Relaxed structures: Zr10IrSb5

One point defect at a time was put into Zr10IrSb5: Ir-on-Zr antisite (15-fold site); Sb vacancy (next to 2 Ir and 8 Zr). The perfect cell has 32 atoms. Its lattice was held, and the atoms relaxed.

Zr10IrSb5 (C2), relaxed in r2SCAN:
{"group": "C2", "cell": {"a": 12.481, "b": 11.153, "c": 5.603, "beta": 116.67}, "sites": [["Ir", "2a", 0, 0.9995, 0], ["Sb", "2b", 0, 0, 0.5], ["Sb", "4c", 0.1632, 0.3368, 0.9131], ["Sb", "4c", 0.1632, 0.6633, 0.4132], ["Zr", "2a", 0, 0.5, 0], ["Zr", "2b", 0, 0.5, 0.5], ["Zr", "4c", 0.0765, 0.7843, 0.8306], ["Zr", "4c", 0.0765, 0.2158, 0.3223], ["Zr", "4c", 0.2157, 0.0765, 0.9699], ["Zr", "4c", 0.2159, 0.9237, 0.4618]]}

Zr10IrSb5 (C2), relaxed in PBEsol:
{"group": "C2", "cell": {"a": 12.36, "b": 11.061, "c": 5.516, "beta": 116.5}, "sites": [["Ir", "2a", 0, 0.0004, 0], ["Sb", "2b", 0, 0, 0.5], ["Sb", "4c", 0.1635, 0.6636, 0.4137], ["Sb", "4c", 0.1636, 0.3363, 0.9138], ["Zr", "2a", 0, 0.5, 0], ["Zr", "2b", 0, 0.4999, 0.5], ["Zr", "4c", 0.0765, 0.784, 0.8309], ["Zr", "4c", 0.0765, 0.216, 0.322], ["Zr", "4c", 0.2159, 0.9235, 0.4614], ["Zr", "4c", 0.2161, 0.0763, 0.9704]]}

A neutral Ir-on-Zr antisite (15-fold site) in Zr10IrSb5 (C2), 32-atom cell, relaxed in r2SCAN:
32
Lattice="5.5764 -5.5764 2.8013 5.5764 5.5764 -2.8013 0 0 11.2054" pbc="T T T"
Zr 4.768 3.1 -1.416
Zr 5.599 -0.006 0.028
Sb 7.507 -1.794 1.271
Zr 2.388 -0.912 1.434
Zr 8.774 0.87 1.37
Zr 6.372 3.139 1.436
Sb 3.715 1.738 1.46
Zr 5.603 -0.106 2.826
Ir 6.16 -2.623 3.88
Zr 8.623 -1.009 4.17
Zr 2.385 0.899 4.246
Sb 7.424 1.781 4.193
Zr 4.753 3.172 4.167
Sb 3.613 -1.759 4.285
Sb 5.573 -5.55 5.596
Ir 11.04 -0.054 5.598
Zr 5.604 -0.033 5.597
Zr 4.785 -3.121 6.899
Zr 8.785 0.835 6.905
Zr 2.407 -0.867 6.991
Sb 3.77 1.796 6.994
Zr 6.451 3.173 7.022
Sb 7.442 -1.788 7.13
Zr 5.576 0.007 8.416
Ir 5.623 5.433 8.449
Zr 6.441 -3.171 9.78
Sb 3.76 -1.81 9.807
Zr 8.799 -0.859 9.819
Sb 7.464 1.78 9.8
Zr 2.374 0.871 9.943
Sb 5.595 -5.553 11.216
Zr 4.844 -3.155 12.776

A neutral Ir-on-Zr antisite (15-fold site) in Zr10IrSb5 (C2), 32-atom cell, relaxed in PBEsol:
32
Lattice="5.5306 -5.5306 2.758 5.5306 5.5306 -2.758 0 0 11.032" pbc="T T T"
Zr 4.722 3.063 -1.389
Zr 5.546 0.001 0.033
Sb 7.437 -1.781 1.273
Zr 8.697 0.864 1.349
Zr 2.38 -0.912 1.405
Sb 3.655 1.743 1.429
Zr 6.32 3.108 1.414
Zr 5.552 -0.085 2.774
Ir 6.121 -2.691 3.903
Zr 8.556 -0.978 4.114
Sb 7.37 1.775 4.129
Zr 4.717 3.139 4.103
Sb 3.591 -1.748 4.192
Zr 2.366 0.897 4.175
Sb 5.53 -5.515 5.501
Zr 5.554 -0.035 5.498
Ir 10.97 -0.014 5.504
Zr 4.75 -3.094 6.784
Zr 8.705 0.835 6.81
Zr 2.392 -0.862 6.874
Sb 3.736 1.781 6.89
Zr 6.392 3.143 6.914
Sb 7.392 -1.773 6.998
Sb 0.022 0.02 8.277
Zr 5.532 -0.005 8.286
Ir 5.566 5.425 8.314
Zr 6.389 -3.139 9.628
Sb 7.402 1.766 9.641
Sb 3.723 -1.8 9.658
Zr 8.731 -0.856 9.676
Zr 2.364 0.863 9.771
Zr 4.799 -3.138 12.582

A neutral Sb vacancy (next to 2 Ir and 8 Zr) in Zr10IrSb5 (C2), 32-atom cell, relaxed in r2SCAN:
{"group": "C2", "cell": {"a": 12.481, "b": 11.153, "c": 11.205, "beta": 116.67}, "sites": [["Ir", "4c", 0.0006, 0.0001, 0.756], ["Sb", "2b", 0, 0.9994, 0.5], ["Sb", "4c", 0.1619, 0.3356, 0.2015], ["Sb", "4c", 0.1632, 0.664, 0.4577], ["Sb", "4c", 0.1637, 0.6631, 0.9561], ["Sb", "4c", 0.1648, 0.3377, 0.712], ["Zr", "2a", 0, 0.5022, 0], ["Zr", "2b", 0, 0.4983, 0.5], ["Zr", "4c", 0.0026, 0.5003, 0.2501], ["Zr", "4c", 0.0707, 0.7976, 0.1625], ["Zr", "4c", 0.0724, 0.2023, 0.9085], ["Zr", "4c", 0.0769, 0.2186, 0.412], ["Zr", "4c", 0.0792, 0.7803, 0.6651], ["Zr", "4c", 0.2018, 0.0716, 0.2267], ["Zr", "4c", 0.2024, 0.9274, 0.9708], ["Zr", "4c", 0.2191, 0.9233, 0.484], ["Zr", "4c", 0.2198, 0.0781, 0.7348]]}

A neutral Sb vacancy (next to 2 Ir and 8 Zr) in Zr10IrSb5 (C2), 32-atom cell, relaxed in PBEsol:
{"group": "C2", "cell": {"a": 12.36, "b": 11.061, "c": 11.032, "beta": 116.5}, "sites": [["Ir", "4c", 0.001, 0.0001, 0.257], ["Sb", "2a", 0, 0.9993, 0], ["Sb", "4c", 0.1625, 0.3352, 0.7024], ["Sb", "4c", 0.1638, 0.6643, 0.9578], ["Sb", "4c", 0.1639, 0.6638, 0.4566], ["Sb", "4c", 0.1651, 0.3373, 0.2118], ["Zr", "2a", 0, 0.4986, 0], ["Zr", "2b", 0, 0.5016, 0.5], ["Zr", "4c", 0.0021, 0.5003, 0.7502], ["Zr", "4c", 0.0712, 0.7962, 0.6627], ["Zr", "4c", 0.0725, 0.2038, 0.4093], ["Zr", "4c", 0.0766, 0.2184, 0.9112], ["Zr", "4c", 0.0787, 0.7804, 0.1656], ["Zr", "4c", 0.2032, 0.0718, 0.7271], ["Zr", "4c", 0.2041, 0.9276, 0.4726], ["Zr", "4c", 0.2189, 0.9234, 0.9829], ["Zr", "4c", 0.2196, 0.0777, 0.2355]]}
